Relaxed point defects in CuIn3P2Te2 (Cmm2)

Each is one defect in a periodic cell, named by the atoms that it adds and removes. Nearby atoms may have rearranged, and its site needn't be the most stable one. Unless it was free, the lattice is the bulk crystal's, which may come from another functional.

One Cu vacancy (Cu7In24P16Te16), relaxed in r2SCAN:
63
Lattice="0 0 -12.3278 8.5171 8.5162 6.1639 8.5171 -8.5162 -6.1639" pbc="T T T"
Te 8.517 -6.548 -14.074
In 8.517 -4.271 -12.372
Cu 4.255 -4.243 -12.278
Cu 12.779 -4.243 -12.278
In 4.279 0 -12.319
Cu 8.517 0 -12.292
In 12.755 0 -12.319
P 6.25 -4.263 -11.167
P 10.784 -4.263 -11.167
P 1.996 0 -11.245
P 6.552 0 -11.158
P 10.482 0 -11.158
P 15.039 0 -11.245
In 2.155 -2.073 -9.798
In 6.393 -2.134 -9.76
In 10.641 -2.134 -9.76
In 14.88 -2.073 -9.798
In 2.155 2.073 -9.798
In 6.393 2.134 -9.76
In 10.641 2.134 -9.76
In 14.88 2.073 -9.798
In 6.434 -6.383 -9.741
In 10.6 -6.383 -9.741
Te 8.517 -6.652 -7.852
Te 4.259 -2.292 -7.878
Te 12.775 -2.292 -7.878
Te 8.517 -1.988 -7.87
Te 8.517 1.988 -7.87
Te 4.259 2.292 -7.878
Te 12.775 2.292 -7.878
In 8.517 -4.327 -6.239
In 4.251 0 -6.192
In 12.783 0 -6.192
In 8.517 4.327 -6.239
Cu 0 0 -6.122
Cu 8.517 0 -6.112
P 6.259 -4.279 -5.008
P 10.776 -4.279 -5.008
P 1.988 0 -4.999
P 6.523 0 -5.004
P 10.511 0 -5.004
P 15.046 0 -4.999
P 6.259 4.279 -5.008
P 10.776 4.279 -5.008
In 6.384 -2.145 -3.615
In 10.651 -2.145 -3.615
In 6.384 2.145 -3.615
In 10.651 2.145 -3.615
Te 4.262 -2.273 -1.728
Te 12.772 -2.273 -1.728
Te 8.517 -1.977 -1.729
Te 8.517 1.977 -1.729
Te 4.262 2.273 -1.728
Te 12.772 2.273 -1.728
Te 8.517 6.548 -1.746
Cu 4.255 4.243 0.05
Cu 12.779 4.243 0.05
In 8.517 4.271 -0.045
P 6.25 4.263 1.16
P 10.784 4.263 1.16
In 6.434 6.383 2.586
In 10.6 6.383 2.586
Te 8.517 6.652 4.476
